Relaxed surfaces of ZnSi2S (R3m)

Miller indices refer to the conventional cell with roughly a = 3.8 Å, c = 18.5 Å. A slab's termination, or an adsorbate's site, needn't be the most stable one. Unless it was free, the lattice is the bulk crystal's, which may come from another functional.

A (01-12) slab (5 S, 10 Si and 5 Zn atoms), relaxed in r2SCAN+rVV10 with the first 4 atoms held:
20
Lattice="3.8104 0 0 0 6.6809 0 0 0 27.1873" pbc="T T F"
Si 0 0.137 13.202
Zn 1.905 3.482 13.203
S 0 2.24 13.935
Si 1.905 5.726 13.986
Si 0 2.175 6.778
Zn 1.905 5.583 7.48
Si 1.905 1.222 7.726
S 0 4.264 7.711
Si 1.905 1.223 10.073
Zn 0 4.548 10.107
S 1.905 3.314 10.828
Si 0 0.127 10.863
Zn 0 2.396 16.322
Si 1.905 5.727 16.32
S 1.905 1.152 17.001
Si 0 4.631 17.157
Zn 1.905 1.4 19.376
Si 0 5.001 19.535
Si 1.905 3.753 19.764
S 0 0.344 20.252

A (11-20) slab (7 S, 14 Si and 7 Zn atoms), relaxed in r2SCAN+rVV10:
28
Lattice="6.5998 0 0 2.1999 6.3083 0 0 0 25.3712" pbc="T T F"
Si 6.766 2.557 6.643
S 4.413 5.348 6.972
Zn 0.234 0.306 7.446
Si 4.746 3.284 7.444
Si 7.567 3.202 8.77
Zn 3.262 0.013 8.872
Si 3.17 2.379 8.872
S 7.642 5.424 8.918
Si 6.552 2.43 10.746
Zn 6.544 0.05 10.817
Si 4.331 3.165 10.782
S 4.331 5.389 10.785
Zn 3.22 0.019 12.686
Si 3.209 2.394 12.686
Si 7.618 3.2 12.686
S 7.629 5.425 12.686
Zn 6.544 0.05 14.554
Si 6.552 2.43 14.625
Si 4.331 3.165 14.589
S 4.331 5.389 14.586
Zn 3.262 0.013 16.499
Si 3.17 2.379 16.499
S 7.642 5.424 16.453
Si 7.567 3.202 16.601
Zn 0.234 0.306 17.926
Si 4.746 3.284 17.927
S 4.413 5.348 18.399
Si 6.766 2.557 18.728

A (01-18) slab (7 S, 14 Si and 7 Zn atoms), relaxed in r2SCAN+rVV10 with the first 12 atoms held:
28
Lattice="3.8104 0 0 0 10.8272 0 0 0 25.6009" pbc="T T F"
S 0 1.482 10.815
Zn 1.905 2.919 10.932
Si 0 6.985 10.94
Si 1.905 8.33 10.928
S 1.905 9.627 12.738
Zn 0 0.237 12.854
Si 1.905 4.303 12.863
Si 0 5.648 12.851
S 0 6.945 14.66
Si 0 1.621 14.786
Si 1.905 2.966 14.773
Zn 1.905 8.382 14.777
S 0 6.716 6.808
Si 0 1.432 6.956
Zn 1.905 7.865 7.39
Si 1.905 2.502 7.692
S 1.905 4.244 8.923
Zn 0 5.769 8.888
Si 0 0.156 8.969
Si 1.905 9.634 8.984
S 1.905 4.32 16.545
Si 0 0.26 16.71
Si 1.905 9.747 16.746
Zn 0 5.801 16.794
Zn 1.905 2.633 18.056
Si 1.905 7.944 18.199
S 0 1.515 18.595
Si 0 6.836 18.94

A (01-15) slab (6 S, 12 Si and 6 Zn atoms), relaxed in r2SCAN+rVV10 with the first 8 atoms held:
24
Lattice="3.8104 0 0 1.9052 8.3691 0 0 0 27.9381" pbc="T T F"
Zn 1.905 4.081 11.945
S 3.81 2.655 12.161
Si 3.81 7.178 13.185
Si 1.905 5.872 13.506
Zn 3.81 1.912 14.432
S 1.905 0.487 14.649
Si 1.905 5.009 15.673
Si 3.81 3.703 15.993
S 3.809 6.771 7.075
Zn 1.904 8.001 7.383
Si 3.811 1.769 8.454
Si 1.906 3.029 8.453
Zn 3.81 6.289 9.327
S 1.905 4.803 9.685
Si 3.811 0.981 10.716
Si 3.811 8.015 10.995
Zn 3.81 8.063 16.918
S 1.905 6.655 17.158
Si 3.811 2.904 18.198
Si 1.905 1.587 18.377
Zn 1.905 5.735 19.464
S 3.81 4.422 19.736
Si 1.904 0.23 20.239
Si 1.904 7.614 20.992

A (0001) slab (6 S, 12 Si and 6 Zn atoms), relaxed in r2SCAN+rVV10 with the first 6 atoms held:
24
Lattice="6.5998 0 0 3.2999 5.7156 0 0 0 26.5566" pbc="T T F"
S 4.4 0 12.346
S 1.1 1.905 12.346
S 4.4 3.81 12.346
Zn 2.2 0 13.278
Zn 5.5 1.905 13.278
Zn 2.2 3.81 13.278
Zn 2.2 3.811 8.017
Si 3.289 1.925 9.269
Si 6.622 3.81 9.269
Si 3.288 5.695 9.27
Si 1.103 1.91 10.09
Si 4.394 3.81 10.091
Si 7.702 5.711 10.091
Si 5.485 1.906 15.662
Si 2.208 3.824 15.662
Si 5.508 5.703 15.662
Si 0.012 0.021 16.452
Si 3.28 1.905 16.452
Si 6.609 3.793 16.452
S 0.055 0.096 18.719
S 3.189 1.908 18.719
S 6.657 3.716 18.719
Zn 4.4 0.003 18.809
Zn 4.402 3.811 18.809
